Relaxed structures from a DFT study of the midpoint of the slip by 1/6[11-2] on (111) in a random fcc Al0.667Zn0.333 alloy

They can include metastable forms and reference structures, such as a clean host or a free molecule. Learned potentials proposed many of the starting structures, and made any amorphous part.

The alloy (Al48Zn24), relaxed in r2SCAN with the slip held at 50% of its length:
72
Lattice="8.4101 -4.8556 0 0 9.7112 0 -0.7008 0.4046 13.824" pbc="T T T"
Al 3.56 6.103 1.241
Al 2.09 -1.18 1.255
Zn 4.933 -1.224 1.258
Al 6.309 1.143 1.27
Al 3.473 1.194 1.262
Zn 0.651 1.251 1.295
Al 2.069 3.633 1.253
Al 4.893 3.617 1.294
Al 7.693 3.637 1.289
Al 0.727 6.071 1.322
Zn 6.337 -3.631 1.351
Zn 7.701 -1.223 1.378
Al 4.934 -2.811 3.564
Zn 7.716 -2.82 3.609
Al 3.524 -0.415 3.557
Zn 6.325 -0.41 3.592
Al 2.07 2.035 3.568
Al 4.892 2.026 3.585
Al 7.697 1.99 3.59
Zn 0.684 4.458 3.605
Al 3.452 4.474 3.575
Al 6.31 4.455 3.588
Zn 2.102 6.876 3.584
Al 0.706 9.302 3.577
Al 7.708 -4.435 5.881
Al 6.312 -2.002 5.888
Al 2.1 0.428 5.871
Al 4.92 0.409 5.863
Zn 7.715 0.397 5.873
Zn 3.501 2.841 5.867
Zn 6.309 2.821 5.877
Al 0.701 2.872 5.881
Zn 2.096 5.261 5.88
Al 4.895 5.252 5.867
Al 0.688 7.665 5.867
Al 3.494 7.68 5.864
Al 4.919 3.638 8.147
Zn 6.316 -3.619 8.153
Al 2.104 -1.208 8.157
Zn 4.92 -1.221 8.164
Zn 7.701 -1.229 8.162
Zn 0.677 1.237 8.159
Al 3.5 1.2 8.163
Al 6.329 1.18 8.152
Al 2.101 3.625 8.164
Al 7.711 3.652 8.165
Al 0.701 6.039 8.156
Al 3.517 6.078 8.168
Zn 7.709 -2.822 10.443
Al 0.713 -0.378 10.435
Zn 2.084 2.017 10.431
Al 4.915 2.016 10.446
Zn 2.084 6.872 10.434
Al 4.92 -2.83 10.467
Al 3.51 -0.413 10.458
Al 6.325 -0.417 10.464
Zn 7.722 2.024 10.452
Al 0.682 4.433 10.46
Al 3.498 4.444 10.457
Al 6.323 4.479 10.455
Zn 3.506 -1.996 12.709
Zn 2.13 0.404 12.702
Zn 4.879 0.378 12.729
Zn 0.705 2.809 12.718
Al 3.478 2.811 12.729
Al 6.305 2.832 12.737
Al 2.101 5.27 12.722
Al 0.716 7.683 12.723
Al 7.759 -4.428 12.756
Al 6.315 -2.015 12.825
Al 7.686 0.378 12.813
Al 4.916 5.297 12.799

The alloy (Al48Zn24), relaxed in r2SCAN with the slip held at 50% of its length:
72
Lattice="8.4101 -4.8556 0 0 9.7112 0 0 -0.8093 13.8193" pbc="T T T"
Al 2.796 -1.585 1.148
Zn 1.386 0.81 1.149
Zn 7.027 -4.023 1.201
Zn 5.64 -1.641 1.177
Al 4.222 0.771 1.169
Al 7.01 0.777 1.199
Zn 0.011 3.23 1.219
Al 2.757 3.186 1.226
Al 5.588 3.244 1.234
Al 8.402 3.263 1.197
Al 1.403 5.675 1.233
Al 4.194 5.682 1.247
Al 4.229 -1.614 3.502
Zn 7.018 -1.62 3.543
Al 2.754 0.837 3.506
Zn 0.011 0.806 3.55
Al 5.57 0.849 3.577
Al 8.387 0.759 3.6
Zn 1.368 3.243 3.584
Al 7.03 3.225 3.598
Al 4.16 3.284 3.601
Zn 2.801 5.658 3.617
Al 5.669 5.678 3.572
Al 1.415 8.055 3.561
Al 2.805 -0.784 5.842
Al 5.614 -0.801 5.833
Al 1.398 1.647 5.847
Al 7.015 -3.21 5.879
Zn 4.188 1.625 5.861
Zn 7.01 1.597 5.887
Zn 0.002 4.032 5.864
Zn 2.789 4.045 5.88
Al 5.609 4.039 5.876
Al 1.389 6.453 5.873
Al 4.201 6.48 5.852
Al 0.009 8.921 5.875
Al 7.025 -0.035 8.144
Al 2.795 2.408 8.148
Al 5.612 2.424 8.143
Al 2.806 7.29 8.149
Zn 5.622 -2.43 8.158
Zn 8.407 -2.446 8.163
Zn 1.389 0.019 8.154
Al 4.196 -0.016 8.154
Al 1.401 4.828 8.159
Al 4.214 4.867 8.154
Zn 7.026 4.88 8.156
Al 0.004 7.293 8.157
Al 7.019 -1.628 10.435
Zn 0.008 0.819 10.432
Zn 2.787 0.809 10.434
Al 5.609 0.801 10.439
Al 1.392 3.214 10.448
Al 4.189 3.229 10.441
Al 7.022 3.26 10.436
Zn 0.012 5.672 10.437
Zn 2.793 5.654 10.43
Al 5.618 5.667 10.442
Al 1.417 8.123 10.426
Al 4.211 -1.63 10.457
Zn 2.807 -0.797 12.697
Zn 5.595 -0.829 12.722
Zn 1.393 1.615 12.728
Al 4.179 1.598 12.726
Al 7.012 1.611 12.728
Al 0.011 4.035 12.735
Al 2.81 4.044 12.749
Al 1.424 6.482 12.696
Zn 4.213 6.47 12.722
Al 0.021 8.934 12.728
Al 7.011 -3.221 12.752
Al 5.609 4.048 12.752

The alloy (Al48Zn24), relaxed in r2SCAN with the slip held at 50% of its length:
72
Lattice="8.4101 -4.8556 0 0 9.7112 0 0.7008 0.4046 13.8191" pbc="T T T"
Zn 1.394 0.822 1.144
Zn 5.617 -1.631 1.17
Zn 8.417 -1.634 1.172
Al 4.191 0.799 1.162
Al 7.001 0.775 1.195
Al 2.778 3.24 1.185
Al 8.407 3.227 1.203
Al 5.596 3.254 1.215
Al 1.392 5.656 1.23
Al 4.219 5.681 1.212
Zn 7.021 5.671 1.187
Al 2.814 8.096 1.157
Zn 8.409 -3.227 3.386
Zn 7.017 -0.815 3.413
Al 2.74 1.617 3.446
Al 1.438 8.896 3.426
Al 4.238 -0.828 3.456
Al 5.564 1.641 3.489
Zn 1.347 4.042 3.487
Al 7.043 4.071 3.511
Zn 2.804 6.453 3.49
Al 5.658 6.497 3.479
Al 8.405 1.6 3.575
Al 4.16 4.069 3.573
Al 7.713 -2.023 5.766
Al 0.685 0.429 5.77
Al 3.502 0.424 5.825
Al 6.344 0.401 5.801
Al 2.123 2.876 5.839
Al 2.07 7.662 5.818
Al 4.9 -2.017 5.868
Zn 4.924 2.831 5.897
Zn 7.705 2.837 5.894
Zn 0.718 5.225 5.9
Zn 3.492 5.291 5.909
Al 6.263 5.252 5.865
Zn 7.727 -3.613 8.12
Al 3.499 -1.197 8.141
Zn 6.335 -1.222 8.134
Zn 2.076 1.235 8.134
Al 4.906 1.189 8.137
Al 7.727 1.177 8.135
Zn 0.685 3.6 8.148
Al 6.321 3.643 8.144
Al 0.711 8.526 8.121
Al 3.494 3.612 8.151
Al 2.1 6.048 8.152
Al 4.914 6.085 8.168
Al 6.32 -2.824 10.438
Al 2.113 -0.375 10.423
Al 7.716 -0.416 10.431
Zn 0.7 2.026 10.449
Zn 3.487 2.012 10.427
Al 6.315 2.013 10.429
Al 2.088 4.424 10.433
Al 4.894 4.442 10.431
Al 7.732 4.474 10.423
Zn 0.715 6.887 10.42
Zn 3.495 6.883 10.432
Al 4.911 -0.409 10.454
Zn 4.911 -2.017 12.717
Al 7.711 -2.009 12.742
Al 0.723 0.432 12.734
Zn 3.501 0.41 12.704
Zn 6.299 0.382 12.724
Zn 2.105 2.833 12.704
Al 4.883 2.808 12.706
Al 7.713 2.819 12.714
Al 0.709 5.247 12.722
Al 3.51 5.272 12.722
Al 6.314 5.264 12.729
Al 2.119 7.693 12.698

The alloy (Al48Zn24), relaxed in r2SCAN with the slip held at 50% of its length:
72
Lattice="8.4101 -4.8556 0 0 9.7112 0 -0.7008 0.4046 13.8324" pbc="T T T"
Al 4.193 0.796 1.148
Zn 7.03 -4.03 1.172
Al 2.807 -1.61 1.152
Zn 5.634 -1.627 1.165
Zn 1.386 0.818 1.164
Al 7 0.763 1.172
Zn -0.007 3.218 1.171
Al 2.766 3.23 1.164
Al 5.596 3.245 1.174
Al 1.396 5.654 1.187
Al 4.231 5.693 1.173
Al -0.005 8.094 1.17
Al 4.234 -0.818 3.428
Zn -0.006 1.645 3.439
Al 2.771 1.626 3.431
Al 1.402 8.898 3.443
Al 5.641 -3.216 3.463
Zn 7.032 -0.821 3.465
Al 5.598 1.623 3.469
Zn 1.371 4.042 3.464
Al 4.164 4.067 3.482
Al 7.01 4.062 3.466
Al -0.006 6.439 3.484
Zn 2.792 6.47 3.461
Al 4.179 -2.412 5.739
Al 0.014 0.028 5.732
Al 2.804 0.017 5.699
Al 1.415 2.447 5.744
Zn 4.216 2.437 5.741
Al 7.013 -2.407 5.79
Al 5.609 0.006 5.767
Zn 7.004 2.406 5.759
Zn 0.004 4.838 5.786
Zn 2.789 4.844 5.752
Al 5.602 4.867 5.8
Al 1.378 7.263 5.768
Al 2.118 -1.2 8.099
Zn 4.924 -1.218 8.136
Zn 0.662 1.245 8.125
Al 3.493 1.205 8.091
Al 2.091 3.628 8.136
Al 4.91 3.616 8.139
Al 7.713 3.639 8.094
Al 3.524 6.061 8.101
Zn 6.32 -3.62 8.158
Zn 7.699 -1.22 8.151
Al 6.334 1.188 8.153
Al 0.708 6.048 8.166
Al 4.903 -2.823 10.423
Zn 7.708 -2.819 10.432
Al 0.708 -0.377 10.392
Al 3.491 -0.4 10.437
Al 6.312 -0.412 10.434
Zn 2.078 2.009 10.427
Al 4.907 2.008 10.422
Zn 7.745 2.03 10.433
Al 0.696 4.417 10.44
Al 3.497 4.442 10.419
Al 6.333 4.468 10.414
Zn 2.11 6.88 10.42
Al 7.735 -4.416 12.723
Zn 3.512 -2.003 12.719
Al 6.303 -2.009 12.737
Zn 2.091 0.411 12.715
Zn 4.884 0.381 12.719
Al 7.72 0.383 12.724
Zn 0.693 2.824 12.726
Al 3.475 2.804 12.699
Al 6.317 2.814 12.707
Al 2.115 5.269 12.715
Al 4.921 5.264 12.716
Al 0.729 7.701 12.689

The alloy (Al48Zn24), relaxed in r2SCAN with the slip held at 50% of its length:
72
Lattice="8.4101 -4.8556 0 0 9.7112 0 0 -0.8093 13.8244" pbc="T T T"
Al 4.192 0.799 1.143
Zn 7.031 -4.028 1.161
Al 2.809 -1.605 1.159
Zn 5.635 -1.622 1.179
Zn 8.405 -1.638 1.186
Zn 1.386 0.819 1.16
Al 7 0.758 1.168
Al 2.762 3.227 1.162
Al 5.593 3.248 1.173
Al 1.397 5.647 1.181
Al 4.225 5.692 1.155
Al 0.002 8.093 1.173
Al 5.64 -3.222 3.434
Al 4.237 -0.816 3.444
Zn -0.001 1.627 3.427
Al 2.775 1.618 3.431
Zn 1.366 4.047 3.45
Zn 2.794 6.473 3.446
Al 1.408 -0.811 3.46
Zn 7.033 -0.816 3.461
Al 5.596 1.628 3.461
Al 8.402 1.59 3.471
Al 4.15 4.066 3.465
Al 7.014 4.065 3.459
Al 4.192 -2.447 5.726
Al 7.01 -2.416 5.729
Zn 4.212 2.422 5.727
Al 1.398 2.455 5.7
Zn 2.781 4.868 5.741
Al 1.384 7.258 5.747
Al 0.003 0.023 5.756
Al 2.803 0.024 5.753
Al 5.625 0.013 5.752
Zn 7.015 2.423 5.753
Al 5.596 4.845 5.76
Zn 0.009 4.864 5.757
Zn 7.017 -4.005 8.042
Al 2.788 -1.614 8.008
Zn 5.607 -1.637 7.988
Zn 0.01 3.218 7.958
Al 2.809 3.216 7.964
Al 5.624 3.229 8.038
Al 0.001 8.131 8.034
Zn 1.392 0.836 8.065
Al 4.204 0.784 8.08
Al 7.044 0.764 8.09
Al 1.398 5.64 8.105
Al 4.19 5.665 8.074
Al 7.019 -1.602 10.319
Al 1.382 3.237 10.334
Al 4.216 -1.614 10.377
Zn 0.004 0.806 10.413
Zn 2.76 0.801 10.424
Al 5.6 0.82 10.445
Al 4.179 3.238 10.373
Al 7.033 3.229 10.425
Al 5.635 5.667 10.42
Al 1.417 8.08 10.402
Zn 0.012 5.668 10.47
Zn 2.82 5.661 10.455
Al 7.008 -3.211 12.714
Zn 2.802 -0.809 12.692
Zn 5.59 -0.832 12.69
Zn 1.388 1.624 12.693
Al 4.166 1.601 12.69
Al 7.015 1.603 12.722
Al 0.002 4.016 12.686
Al 2.809 4.043 12.689
Al 5.618 4.046 12.702
Al 1.432 6.477 12.701
Zn 4.225 6.5 12.707
Al 0.031 8.932 12.716

The alloy (Al48Zn24), relaxed in r2SCAN with the slip held at 50% of its length:
72
Lattice="8.4101 -4.8556 0 0 9.7112 0 0.7008 0.4046 13.8182" pbc="T T T"
Al 8.41 3.235 1.125
Al 2.804 8.1 1.148
Zn 5.642 -1.629 1.172
Zn 8.403 -1.64 1.171
Zn 1.373 0.816 1.157
Al 4.188 0.803 1.156
Al 7.005 0.767 1.152
Al 2.762 3.24 1.153
Al 5.604 3.243 1.162
Al 1.399 5.657 1.156
Al 4.218 5.683 1.163
Zn 7.038 5.679 1.163
Al 4.228 -0.82 3.43
Al 2.764 1.629 3.434
Zn 1.366 4.046 3.44
Al 7.018 4.06 3.441
Al 5.644 6.492 3.434
Al 1.405 8.902 3.436
Zn 8.407 -3.221 3.454
Zn 7.03 -0.819 3.451
Al 5.598 1.627 3.456
Al 8.409 1.59 3.452
Al 4.157 4.065 3.457
Zn 2.796 6.467 3.452
Al 7.012 -2.403 5.746
Al 2.805 0.029 5.742
Al 5.613 0.002 5.733
Zn 8.41 -0.01 5.717
Zn 4.199 2.429 5.731
Zn 7.013 2.41 5.723
Al 1.397 2.47 5.726
Al 5.603 4.843 5.731
Zn 2.792 4.852 5.729
Al 8.412 4.883 5.728
Al 1.391 7.265 5.728
Al 4.201 7.274 5.724
Zn 5.617 -1.619 8.045
Zn 8.406 -1.632 8.025
Zn 1.387 0.837 8.018
Al 7.027 0.776 8.01
Al 2.801 3.207 8.029
Al 5.612 3.225 8.003
Al 8.407 3.251 8
Al 1.404 5.628 8.001
Al 4.222 5.674 8.02
Zn 7.01 5.698 8.013
Al 2.813 8.101 8.021
Al 4.201 0.792 8.071
Zn 8.403 -3.222 10.273
Al 7.025 -0.786 10.336
Zn 8.436 1.621 10.258
Al 1.407 4.012 10.334
Al 4.211 4.027 10.3
Al 7.015 4.087 10.282
Zn 2.775 6.448 10.258
Al 5.606 6.495 10.348
Al 1.388 8.915 10.267
Al 4.187 -0.824 10.399
Zn 2.794 1.607 10.375
Al 5.65 1.613 10.353
Al 0.721 0.43 12.644
Al 7.717 2.798 12.627
Al 3.499 5.27 12.647
Al 2.161 7.705 12.624
Zn 4.943 -2.015 12.742
Al 7.708 -2.03 12.69
Zn 3.502 0.437 12.726
Zn 6.28 0.375 12.727
Zn 2.089 2.844 12.721
Al 4.881 2.822 12.695
Al 6.316 5.245 12.698
Al 0.678 5.254 12.664

The alloy (Al48Zn24), relaxed in r2SCAN with the slip held at 50% of its length:
72
Lattice="8.4103 -4.8557 0 0 9.7113 0 -0.7009 0.4046 13.8221" pbc="T T T"
Al 7.738 3.628 1.226
Al 4.883 -1.218 1.253
Al 7.719 -1.213 1.302
Zn 0.699 1.188 1.303
Al 3.487 1.217 1.295
Al 6.346 1.232 1.25
Al 2.098 3.683 1.316
Al 4.889 3.668 1.302
Zn 0.727 6.082 1.316
Zn 3.51 6.094 1.295
Al 6.319 6.059 1.307
Zn 2.103 8.474 1.32
Al 4.912 -2.815 3.58
Al 7.722 -2.811 3.591
Al 0.711 -0.405 3.561
Zn 3.516 -0.408 3.588
Zn 6.314 -0.391 3.567
Al 2.113 2.041 3.591
Al 4.927 2.004 3.573
Zn 7.701 2.005 3.567
Al 6.322 4.424 3.604
Zn 0.691 4.474 3.605
Al 3.5 4.473 3.62
Al 2.08 6.871 3.561
Al 7.71 -4.452 5.884
Al 6.311 -2.002 5.876
Al 2.103 0.413 5.877
Al 4.915 0.407 5.854
Zn 7.699 0.407 5.863
Zn 6.315 2.83 5.872
Al 0.704 2.87 5.89
Al 3.539 2.856 5.891
Zn 2.088 5.259 5.875
Zn 4.916 5.264 5.878
Al 0.661 7.653 5.857
Al 3.482 7.659 5.862
Al 6.307 1.222 8.136
Zn 4.905 3.644 8.149
Al 4.899 -1.207 8.163
Zn 7.714 -1.224 8.163
Zn 0.702 1.209 8.165
Zn 3.505 1.213 8.161
Al 2.114 3.614 8.178
Al 7.681 3.637 8.175
Al 0.689 6.048 8.15
Al 3.489 6.038 8.155
Al 6.302 6.067 8.154
Al 2.082 8.493 8.163
Al 3.494 -0.418 10.447
Al 6.329 -0.394 10.444
Al 4.917 2.055 10.428
Zn 6.3 4.447 10.424
Zn 3.51 4.452 10.442
Zn 2.079 6.874 10.449
Al 7.703 -2.847 10.457
Al 2.104 2.01 10.462
Zn 7.721 2.025 10.453
Al 0.718 4.467 10.466
Al 4.874 6.854 10.454
Al 0.672 9.275 10.473
Zn 7.724 -4.445 12.728
Al 6.272 -2.007 12.743
Al 4.888 0.419 12.717
Al 3.501 2.838 12.742
Zn 6.336 2.841 12.674
Al 4.984 5.222 12.734
Zn 3.489 7.657 12.72
Al 2.075 0.351 12.779
Al 7.713 0.465 12.781
Al 0.676 2.836 12.787
Al 2.142 5.292 12.753
Zn 0.691 7.688 12.778

The alloy (Al48Zn24), relaxed in r2SCAN with the slip held at 50% of its length:
72
Lattice="8.4103 -4.8557 0 0 9.7113 0 0 -0.8093 13.8132" pbc="T T T"
Al 7.04 -4.082 1.144
Zn 4.218 5.668 1.13
Al 0.049 8.099 1.121
Zn 2.823 -1.641 1.212
Zn 1.415 0.809 1.181
Al 4.18 0.816 1.206
Al 7.018 0.833 1.215
Al 5.594 3.247 1.199
Zn 1.396 5.699 1.171
Al 5.594 -1.649 1.288
Al 0.001 3.235 1.312
Al 2.779 3.292 1.291
Al 0.017 0.848 3.523
Al 7.035 3.22 3.539
Al 2.795 5.636 3.49
Al 5.61 5.702 3.5
Al 1.413 8.083 3.537
Zn 4.172 -1.605 3.599
Zn 7.025 -1.607 3.639
Al 2.789 0.844 3.574
Al 5.612 0.783 3.574
Al 4.226 3.241 3.635
Zn 0.003 5.631 3.563
Zn 1.402 3.256 3.674
Al 1.368 6.445 5.829
Al 4.18 6.444 5.825
Al 7.004 -3.241 5.85
Al 2.801 -0.795 5.868
Al 5.608 -0.809 5.856
Zn 8.397 -0.8 5.882
Al 1.402 1.641 5.881
Al 4.249 1.637 5.895
Zn 7.016 1.628 5.856
Al 8.408 4.045 5.85
Zn 2.798 4.059 5.883
Zn 5.622 4.054 5.866
Al 5.601 -2.428 8.142
Zn 8.406 -2.443 8.148
Al 7 0.013 8.133
Al 1.389 4.844 8.148
Al 7.005 4.852 8.149
Al 2.79 7.278 8.145
Zn 1.397 -0.011 8.164
Zn 4.204 -0.006 8.166
Al 2.817 2.399 8.16
Zn 5.609 2.431 8.16
Al 8.384 2.424 8.154
Al 4.196 4.832 8.155
Al 8.404 -4.062 10.449
Al 4.197 -1.627 10.444
Al 7.025 -1.611 10.426
Al 2.805 0.801 10.445
Al 5.622 0.834 10.436
Al 1.415 3.248 10.431
Zn 4.204 3.242 10.427
Zn 6.998 3.231 10.417
Zn 0.008 5.66 10.43
Zn 2.791 5.659 10.435
Al 1.372 8.057 10.444
Al 5.579 5.656 10.451
Al 7 -3.217 12.749
Al 2.769 -0.846 12.747
Al 5.603 -0.81 12.743
Al 4.198 1.63 12.728
Zn 7.032 1.625 12.689
Al 5.633 4.024 12.691
Al 0.013 4.077 12.739
Al 2.818 4.072 12.718
Zn 1.42 6.459 12.696
Zn 4.198 6.479 12.741
Zn 0.001 8.89 12.688
Al 1.395 1.629 12.768

The alloy (Al48Zn24), relaxed in r2SCAN with the slip held at 50% of its length:
72
Lattice="8.4103 -4.8557 0 0 9.7113 0 0.7009 0.4046 13.8254" pbc="T T T"
Al 5.577 -1.634 1.18
Al 8.41 -1.579 1.178
Zn 1.404 0.807 1.165
Al 4.174 0.797 1.182
Al 7.019 0.827 1.193
Al 8.448 3.217 1.18
Al 2.803 3.29 1.188
Al 5.617 3.251 1.194
Al 7.036 5.649 1.191
Zn 1.415 5.693 1.195
Zn 4.218 5.673 1.178
Zn 2.806 8.045 1.168
Al 8.447 -3.209 3.435
Zn 6.992 -0.807 3.446
Al 2.804 1.638 3.45
Zn 4.208 -0.84 3.454
Al 5.596 1.596 3.468
Zn 8.397 1.617 3.519
Zn 1.367 4.091 3.462
Al 4.192 4.069 3.503
Al 2.793 6.468 3.496
Al 5.641 6.471 3.499
Al 1.444 8.9 3.455
Al 7.039 4.036 3.569
Al 4.861 -2.041 5.843
Al 7.689 -2.022 5.806
Al 0.68 0.396 5.815
Al 3.509 0.406 5.817
Al 6.337 0.403 5.825
Al 2.106 2.868 5.809
Zn 0.719 5.252 5.842
Zn 7.722 2.831 5.905
Al 4.962 2.859 5.854
Zn 3.507 5.27 5.879
Zn 6.3 5.279 5.897
Al 2.053 7.665 5.875
Al 7.712 -3.64 8.133
Al 6.304 -1.21 8.13
Zn 2.104 1.21 8.125
Zn 4.902 1.212 8.136
Al 7.705 1.216 8.121
Zn 0.703 3.619 8.129
Al 3.516 3.605 8.137
Al 3.487 -1.209 8.15
Zn 6.301 3.644 8.162
Al 2.092 6.047 8.15
Al 4.891 6.043 8.155
Al 0.673 8.503 8.169
Al 6.283 -2.85 10.434
Al 4.904 -0.414 10.432
Al 7.73 -0.4 10.42
Al 0.697 1.995 10.435
Al 3.506 2.005 10.426
Al 6.321 2.052 10.427
Zn 7.697 4.448 10.431
Al 2.118 4.458 10.429
Zn 4.897 4.457 10.441
Zn 0.703 6.887 10.436
Zn 3.488 6.881 10.438
Al 2.073 -0.433 10.45
Zn 4.896 -2.029 12.706
Al 7.702 -2.019 12.717
Zn 0.697 0.382 12.72
Al 3.474 0.359 12.738
Al 6.306 0.409 12.722
Al 2.1 2.828 12.729
Al 4.909 2.839 12.717
Zn 7.729 2.844 12.706
Al 6.333 5.248 12.709
Al 0.718 5.314 12.721
Al 3.52 5.301 12.717
Zn 2.106 7.68 12.704

The alloy (Al48Zn24), relaxed in r2SCAN with the slip held at 50% of its length:
72
Lattice="8.4103 -4.8557 0 0 9.7113 0 -0.7009 0.4046 13.8212" pbc="T T T"
Al 0.051 8.081 1.14
Al 7.035 -4.054 1.168
Al 5.578 -1.63 1.178
Zn 1.402 0.813 1.183
Al 4.17 0.806 1.185
Al 7.015 0.826 1.18
Al 5.611 3.249 1.175
Al -0.001 3.267 1.183
Al 2.799 3.278 1.196
Zn 1.417 5.681 1.159
Zn 4.222 5.663 1.168
Zn 2.807 8.057 1.161
Zn 4.193 -0.816 3.445
Zn 7.013 -0.798 3.447
Zn 0.009 6.457 3.442
Al 2.786 6.463 3.419
Al 5.615 -3.233 3.464
Al 1.419 -0.806 3.453
Al 0.006 1.637 3.467
Al 2.811 1.64 3.487
Al 5.615 1.619 3.462
Al 7.033 4.026 3.478
Zn 1.391 4.074 3.464
Al 4.207 4.056 3.512
Al 5.623 0 5.692
Zn 7.035 2.423 5.734
Zn -0.001 4.856 5.737
Zn 2.784 4.851 5.737
Al 4.177 7.248 5.725
Al 1.372 7.256 5.746
Al 6.994 -2.394 5.754
Al -0.006 0.019 5.796
Al 2.822 0.004 5.773
Al 1.393 2.459 5.754
Zn 5.609 4.844 5.772
Al 4.233 2.452 5.859
Al 4.908 -1.212 8.08
Zn 7.731 -1.22 8.111
Zn 0.706 1.215 8.143
Al 6.261 1.238 8.078
Al 2.156 3.617 8.116
Al 7.687 3.61 8.148
Al 0.672 6.039 8.127
Al 3.476 6.052 8.125
Al 6.315 6.05 8.101
Al 2.077 8.482 8.135
Zn 3.482 1.201 8.177
Zn 4.917 3.679 8.193
Al 7.692 -2.854 10.409
Al 3.495 -0.42 10.422
Al 6.32 -0.39 10.387
Al 2.1 2.01 10.423
Zn 7.719 2.023 10.434
Al 4.929 2.053 10.429
Zn 6.312 4.444 10.43
Al 0.72 4.458 10.412
Zn 3.503 4.462 10.431
Zn 2.088 6.876 10.441
Al 4.875 6.867 10.411
Al 0.668 9.27 10.439
Al 6.298 -2.01 12.697
Al 2.066 0.359 12.735
Al 4.9 0.409 12.711
Al 7.725 0.448 12.71
Al 0.691 2.825 12.721
Al 3.505 2.837 12.707
Zn 6.335 2.845 12.708
Zn 7.707 5.249 12.71
Al 2.122 5.293 12.713
Al 4.934 5.253 12.695
Zn 0.711 7.676 12.701
Zn 3.496 7.682 12.716

The alloy (Al48Zn24), relaxed in r2SCAN with the slip held at 50% of its length:
72
Lattice="8.4103 -4.8557 0 0 9.7113 0 0 -0.8093 13.8163" pbc="T T T"
Al 0.046 8.084 1.145
Al 7.028 -4.05 1.158
Zn 2.81 -1.638 1.177
Al 5.586 -1.625 1.172
Zn 1.402 0.816 1.177
Al 4.179 0.803 1.175
Al 7.024 0.82 1.175
Al 5.603 3.243 1.16
Al 0.008 3.26 1.174
Al 2.797 3.268 1.167
Zn 1.417 5.677 1.165
Zn 4.208 5.666 1.164
Al 5.608 -3.231 3.448
Al 1.414 -0.812 3.446
Zn 7.023 -0.801 3.444
Zn 0.004 6.46 3.444
Al 2.773 6.468 3.426
Zn 4.209 -0.814 3.453
Al 0.01 1.641 3.451
Al 2.813 1.64 3.462
Al 5.628 1.606 3.456
Al 7.022 4.02 3.463
Zn 1.398 4.076 3.453
Al 4.197 4.064 3.474
Al 8.403 -4.862 5.74
Al 4.173 -2.458 5.728
Al 7.003 -2.41 5.731
Al 2.804 0.005 5.732
Al 5.622 0 5.72
Al 1.409 2.474 5.734
Zn 0.001 4.868 5.736
Zn 5.609 4.853 5.748
Zn 7.023 2.424 5.761
Al 4.255 2.456 5.762
Zn 2.782 4.861 5.761
Al 1.361 7.242 5.755
Al 6.977 -4.023 8.012
Al 2.772 -1.587 8.041
Al 5.578 -1.607 8.025
Zn 1.372 0.822 7.97
Zn 4.24 0.799 7.981
Al 7.045 0.789 8.047
Zn 0.007 3.223 7.99
Al 2.837 3.164 8.052
Zn 5.612 3.226 8.079
Al 8.38 3.255 8.078
Al 1.399 5.626 8.13
Al 4.171 5.645 8.056
Al 2.802 0.812 10.306
Al 4.201 -1.652 10.42
Al 7.038 -1.606 10.356
Al 0.013 0.759 10.37
Al 5.599 0.828 10.385
Zn 6.989 3.217 10.428
Al 1.4 3.298 10.375
Zn 4.194 3.262 10.422
Al 5.602 5.648 10.41
Al 1.388 8.025 10.446
Zn 8.386 0.831 10.475
Zn 2.808 5.665 10.471
Al 7.011 -3.225 12.679
Al 2.773 -0.841 12.717
Al 5.607 -0.804 12.692
Al 1.399 1.613 12.673
Al 4.194 1.616 12.668
Zn 7.022 1.635 12.699
Al 5.628 4.041 12.687
Al 0.013 4.082 12.697
Al 2.818 4.076 12.699
Zn 1.414 6.461 12.718
Zn 4.199 6.468 12.725
Zn 0.003 8.891 12.704

The alloy (Al48Zn24), relaxed in r2SCAN with the slip held at 50% of its length:
72
Lattice="8.4103 -4.8557 0 0 9.7113 0 0.7009 0.4046 13.8165" pbc="T T T"
Al 5.607 3.236 1.136
Al 8.452 3.207 1.136
Al 2.8 3.287 1.138
Zn 1.419 5.673 1.138
Al 5.59 -1.614 1.174
Al 8.41 -1.581 1.176
Zn 1.404 0.808 1.188
Al 4.181 0.815 1.155
Al 7.014 0.822 1.15
Zn 4.205 5.661 1.15
Al 7.025 5.661 1.166
Zn 2.819 8.061 1.172
Zn 4.205 -0.813 3.449
Al 2.811 1.643 3.446
Al 5.624 1.603 3.447
Zn 8.41 1.599 3.44
Al 2.775 6.465 3.416
Al 5.612 6.487 3.449
Al 1.415 8.898 3.435
Al 8.42 -3.213 3.45
Zn 7.022 -0.799 3.457
Al 7.023 4.024 3.459
Zn 1.4 4.071 3.453
Al 4.202 4.066 3.463
Al 7.006 -2.415 5.748
Al 2.8 0.01 5.741
Al 5.605 -0.009 5.715
Zn 8.4 -0.003 5.708
Zn 7.024 2.43 5.725
Al 1.402 2.465 5.739
Zn 2.795 4.855 5.723
Zn 5.622 4.864 5.733
Al 8.414 4.86 5.745
Al 1.368 7.255 5.724
Al 4.177 7.255 5.724
Al 4.243 2.453 5.75
Al 5.592 -1.619 8.041
Zn 8.413 -1.642 8.029
Zn 1.395 0.804 8.048
Zn 4.193 0.797 8.011
Al 7.007 0.812 7.968
Al 2.812 3.203 8.023
Zn 5.617 3.246 7.994
Al 8.396 3.244 8.048
Al 1.39 5.639 7.997
Al 4.195 5.641 8.015
Al 7.004 5.67 8.047
Al 2.786 8.099 8.049
Al 5.621 1.626 10.244
Zn 4.211 4.033 10.249
Al 7.047 -0.796 10.284
Al 2.823 1.611 10.331
Zn 8.405 1.62 10.275
Zn 6.974 4.033 10.295
Al 1.438 4.053 10.315
Zn 2.759 6.484 10.282
Al 8.405 -3.262 10.373
Al 4.214 -0.815 10.363
Al 5.561 6.47 10.372
Al 1.372 8.886 10.401
Al 4.892 2.832 12.615
Zn 7.736 2.836 12.625
Al 3.531 5.276 12.591
Zn 4.91 -2.015 12.743
Al 7.689 -1.986 12.692
Zn 0.709 0.396 12.747
Al 3.457 0.363 12.729
Al 6.285 0.418 12.656
Al 2.071 2.813 12.711
Al 0.711 5.31 12.661
Al 6.357 5.252 12.684
Zn 2.144 7.662 12.696
